Relaxed structures: P63/mmc Cr2AlC(0001) on P63/mmc GaS(0001)

7 cells of Cr2AlC(0001) on 4 of GaS(0001), with [41-50] along [11-20]; the film is strained by −4.2% and −4.2% in the plane and +2.0% along its normal. The learned potential PET-MAD placed the film on the substrate, for up to three pairs of terminations. DFT then relaxed up to 6 Å on each side of the interface, with the rest of the substrate held and the rest of the film rigid, and the same atoms of each slab alone.

The interface (14 Al, 14 C, 28 Cr, 24 Ga and 24 S atoms), relaxed in r2SCAN+rVV10:
104
Lattice="7.1568 0 0 -3.5784 6.198 0 0 0 48" pbc="T T F"
S 0 2.069 7.414
S 3.578 2.069 7.414
S -1.789 5.168 7.414
S 1.789 5.168 7.414
Ga 1.789 1.036 8.495
Ga 5.368 1.036 8.495
Ga 0 4.135 8.495
Ga 3.578 4.135 8.495
Ga 1.791 1.032 10.941
Ga 5.37 1.032 10.941
Ga 0.002 4.131 10.941
Ga 3.58 4.131 10.941
S 0 2.066 12.017
S 3.578 2.066 12.017
S -1.789 5.165 12.017
S 1.789 5.165 12.017
S 1.789 1.033 15.168
S 5.368 1.033 15.168
S 0 4.132 15.168
S 3.578 4.132 15.168
Ga 0 2.066 16.241
Ga 3.578 2.066 16.241
Ga -1.789 5.165 16.241
Ga 1.789 5.165 16.241
Ga 0 2.066 18.679
Ga 3.578 2.066 18.679
Ga -1.789 5.165 18.679
Ga 1.789 5.165 18.679
S 1.789 1.033 19.752
S 5.368 1.033 19.752
S 0 4.132 19.752
S 3.578 4.132 19.752
S 0 2.066 22.903
S 3.578 2.066 22.903
S -1.789 5.165 22.903
S 1.789 5.165 22.903
Ga 1.789 1.034 23.963
Ga 5.381 1.042 23.978
Ga -0.016 4.139 23.983
Ga 3.581 4.114 23.98
Ga 1.818 1.026 26.391
Ga 5.401 1.061 26.443
Ga 3.641 4.092 26.445
Ga -0.014 4.105 26.452
S 1.819 5.15 27.475
S 3.597 1.952 27.727
S 0.121 2.092 27.724
S -1.841 5.22 27.72
Cr 1.826 5.144 29.734
Cr 3.373 0.761 29.764
Cr 5.965 1.624 29.762
Cr 1.269 2.478 29.767
Cr 3.869 3.32 29.761
Cr -0.772 4.286 29.762
Cr -2.74 5.993 29.765
C 6.436 0.118 30.817
C 1.826 1.011 30.837
C 2.329 3.664 30.817
C 0.294 5.448 30.817
C 4.398 1.894 30.868
C -0.225 2.796 30.871
C -2.271 4.539 30.87
Cr 4.907 0.411 31.965
Cr 0.291 1.295 31.97
Cr 2.842 2.197 31.97
Cr -1.753 3.075 32.001
Cr 0.807 3.977 31.966
Cr 3.346 4.84 31.965
Cr -1.23 5.736 31.969
Al 3.361 0.717 34.078
Al 5.918 1.596 34.084
Al 1.312 2.485 34.077
Al 3.866 3.372 34.085
Al -0.727 4.261 34.084
Al 1.826 5.142 34.085
Al -2.773 6.025 34.078
Cr 4.894 0.418 36.19
Cr 0.293 1.304 36.19
Cr 2.849 2.189 36.19
Cr -1.752 3.074 36.19
Cr 0.804 3.96 36.19
Cr 3.361 4.845 36.19
Cr -1.24 5.731 36.19
C 6.427 0.123 37.311
C 1.826 1.009 37.311
C 4.382 1.894 37.311
C -0.218 2.78 37.311
C 2.337 3.665 37.311
C -2.263 4.551 37.311
C 0.293 5.436 37.311
Cr 3.361 0.714 38.417
Cr 5.917 1.6 38.417
Cr 1.316 2.485 38.417
Cr 3.872 3.37 38.417
Cr -0.729 4.256 38.417
Cr 1.827 5.141 38.417
Cr -2.773 6.027 38.417
Al 4.898 0.419 40.59
Al 0.297 1.304 40.59
Al 2.853 2.189 40.59
Al -1.748 3.075 40.59
Al 0.808 3.96 40.59
Al 3.364 4.846 40.59
Al -1.237 5.731 40.59

The strained slab of P63/mmc Cr2AlC(0001) alone (14 Al, 14 C and 28 Cr atoms), relaxed in r2SCAN+rVV10:
56
Lattice="7.1568 0 0 -3.5784 6.198 0 0 0 24" pbc="T T F"
Cr 3.364 0.715 6.593
Cr 5.919 1.6 6.593
Cr 1.319 2.486 6.593
Cr 3.875 3.371 6.593
Cr -0.726 4.257 6.593
Cr 1.83 5.142 6.593
Cr -2.771 6.028 6.593
C 6.43 0.124 7.663
C 1.83 1.01 7.663
C 4.386 1.895 7.663
C -0.215 2.781 7.663
C 2.341 3.666 7.663
C -2.26 4.551 7.663
C 0.296 5.437 7.662
Cr 4.896 0.419 8.806
Cr 0.296 1.305 8.806
Cr 2.852 2.191 8.806
Cr -1.749 3.076 8.806
Cr 0.807 3.961 8.806
Cr 3.363 4.847 8.806
Cr -1.238 5.732 8.806
Al 3.362 0.714 10.916
Al 5.918 1.6 10.916
Al 1.317 2.485 10.916
Al 3.873 3.37 10.916
Al -0.727 4.256 10.916
Al 1.829 5.141 10.916
Al -2.772 6.027 10.916
Cr 4.898 0.417 13.022
Cr 0.297 1.302 13.022
Cr 2.853 2.188 13.022
Cr -1.748 3.073 13.022
Cr 0.808 3.958 13.022
Cr 3.364 4.844 13.022
Cr -1.237 5.729 13.022
C 6.431 0.122 14.143
C 1.83 1.007 14.143
C 4.386 1.893 14.143
C -0.215 2.778 14.143
C 2.341 3.664 14.143
C -2.26 4.549 14.143
C 0.296 5.434 14.143
Cr 3.365 0.713 15.249
Cr 5.921 1.598 15.249
Cr 1.32 2.484 15.249
Cr 3.876 3.369 15.249
Cr -0.725 4.255 15.249
Cr 1.831 5.14 15.249
Cr -2.77 6.025 15.249
Al 4.902 0.417 17.422
Al 0.301 1.303 17.422
Al 2.857 2.188 17.422
Al -1.744 3.073 17.422
Al 0.812 3.959 17.422
Al 3.368 4.844 17.422
Al -1.233 5.73 17.422

The interface (14 Al, 14 C, 28 Cr, 24 Ga and 24 S atoms), relaxed in r2SCAN+rVV10:
104
Lattice="7.1568 0 0 -3.5784 6.198 0 0 0 48" pbc="T T F"
S 0 2.069 6.808
S 3.578 2.069 6.808
S -1.789 5.168 6.808
S 1.789 5.168 6.808
Ga 1.789 1.036 7.888
Ga 5.368 1.036 7.888
Ga 0 4.135 7.888
Ga 3.578 4.135 7.888
Ga 1.791 1.032 10.334
Ga 5.37 1.032 10.334
Ga 0.002 4.131 10.334
Ga 3.58 4.131 10.334
S 0 2.066 11.41
S 3.578 2.066 11.41
S -1.789 5.165 11.41
S 1.789 5.165 11.41
S 1.789 1.033 14.561
S 5.368 1.033 14.561
S 0 4.132 14.561
S 3.578 4.132 14.561
Ga 0 2.066 15.635
Ga 3.578 2.066 15.635
Ga -1.789 5.165 15.635
Ga 1.789 5.165 15.635
Ga 0 2.066 18.072
Ga 3.578 2.066 18.072
Ga -1.789 5.165 18.072
Ga 1.789 5.165 18.072
S 1.789 1.033 19.145
S 5.368 1.033 19.145
S 0 4.132 19.145
S 3.578 4.132 19.145
S 0 2.066 22.297
S 3.578 2.066 22.297
S -1.789 5.165 22.297
S 1.789 5.165 22.297
Ga 1.79 1.032 23.365
Ga 5.367 1.033 23.358
Ga 0 4.133 23.361
Ga 3.578 4.132 23.364
Ga 1.788 1.032 25.796
Ga 5.367 1.033 25.783
Ga -0.002 4.134 25.788
Ga 3.574 4.131 25.794
S -0.004 2.068 26.859
S 3.581 2.064 26.863
S -1.792 5.161 26.866
S 1.785 5.168 26.864
Al 2.194 1.075 30.435
Al 4.767 1.949 30.445
Al 0.169 2.857 30.435
Al 2.721 3.72 30.439
Al -1.893 4.599 30.427
Al 0.653 5.506 30.447
Al 6.807 0.185 30.461
Cr 5.269 0.478 32.568
Cr 0.666 1.366 32.561
Cr 3.224 2.249 32.555
Cr -1.377 3.135 32.561
Cr 1.181 4.025 32.561
Cr 3.733 4.907 32.567
Cr -0.87 5.792 32.558
C 3.733 0.773 33.685
C -0.867 1.661 33.688
C 1.69 2.546 33.683
C 4.247 3.429 33.685
C -0.355 4.316 33.685
C 2.201 5.201 33.691
C -2.4 6.087 33.687
Cr 6.803 0.184 34.808
Cr 2.201 1.07 34.803
Cr 4.756 1.954 34.805
Cr 0.158 2.841 34.806
Cr 2.714 3.723 34.806
Cr -1.888 4.61 34.806
Cr 0.666 5.496 34.807
Al 5.267 0.48 36.911
Al 0.667 1.365 36.911
Al 3.223 2.25 36.911
Al -1.378 3.136 36.911
Al 1.178 4.021 36.911
Al 3.734 4.907 36.911
Al -0.867 5.792 36.911
Cr 6.804 0.187 39.017
Cr 2.203 1.072 39.017
Cr 4.759 1.957 39.017
Cr 0.158 2.843 39.017
Cr 2.714 3.728 39.017
Cr -1.887 4.614 39.017
Cr 0.67 5.499 39.017
C 3.735 0.777 40.163
C -0.866 1.662 40.163
C 1.69 2.548 40.163
C 4.246 3.433 40.163
C -0.355 4.319 40.163
C 2.202 5.204 40.163
C -2.399 6.09 40.163
Cr 5.268 0.48 41.251
Cr 0.667 1.366 41.251
Cr 3.223 2.251 41.251
Cr -1.377 3.137 41.251
Cr 1.179 4.022 41.251
Cr 3.735 4.908 41.251
Cr -0.866 5.793 41.251

The strained slab of P63/mmc Cr2AlC(0001) alone (14 Al, 14 C and 28 Cr atoms), relaxed in r2SCAN+rVV10:
56
Lattice="7.1568 0 0 -3.5784 6.198 0 0 0 24" pbc="T T F"
Al 6.801 0.187 6.612
Al 2.2 1.072 6.612
Al 4.756 1.958 6.612
Al 0.155 2.843 6.613
Al 2.711 3.728 6.612
Al -1.89 4.614 6.613
Al 0.666 5.499 6.613
Cr 5.265 0.481 8.731
Cr 0.664 1.366 8.731
Cr 3.22 2.251 8.731
Cr -1.381 3.137 8.731
Cr 1.175 4.022 8.731
Cr 3.731 4.908 8.731
Cr -0.869 5.793 8.731
C 3.731 0.775 9.857
C -0.869 1.66 9.857
C 1.687 2.546 9.857
C 4.243 3.431 9.857
C -0.358 4.317 9.857
C 2.198 5.202 9.857
C -2.403 6.088 9.857
Cr 6.799 0.184 10.976
Cr 2.199 1.07 10.976
Cr 4.755 1.955 10.976
Cr 0.154 2.841 10.976
Cr 2.71 3.726 10.976
Cr -1.891 4.611 10.976
Cr 0.665 5.497 10.976
Al 5.265 0.48 13.083
Al 0.664 1.366 13.083
Al 3.22 2.251 13.083
Al -1.381 3.137 13.083
Al 1.175 4.022 13.083
Al 3.731 4.907 13.083
Al -0.87 5.793 13.083
Cr 6.801 0.187 15.189
Cr 2.2 1.073 15.189
Cr 4.756 1.958 15.189
Cr 0.155 2.844 15.189
Cr 2.712 3.729 15.189
Cr -1.889 4.614 15.189
Cr 0.667 5.5 15.189
C 3.732 0.778 16.335
C -0.869 1.663 16.335
C 1.688 2.549 16.335
C 4.244 3.434 16.335
C -0.357 4.319 16.335
C 2.199 5.205 16.335
C -2.402 6.09 16.335
Cr 5.265 0.481 17.422
Cr 0.665 1.367 17.422
Cr 3.221 2.252 17.422
Cr -1.38 3.138 17.422
Cr 1.176 4.023 17.422
Cr 3.732 4.908 17.422
Cr -0.869 5.794 17.422
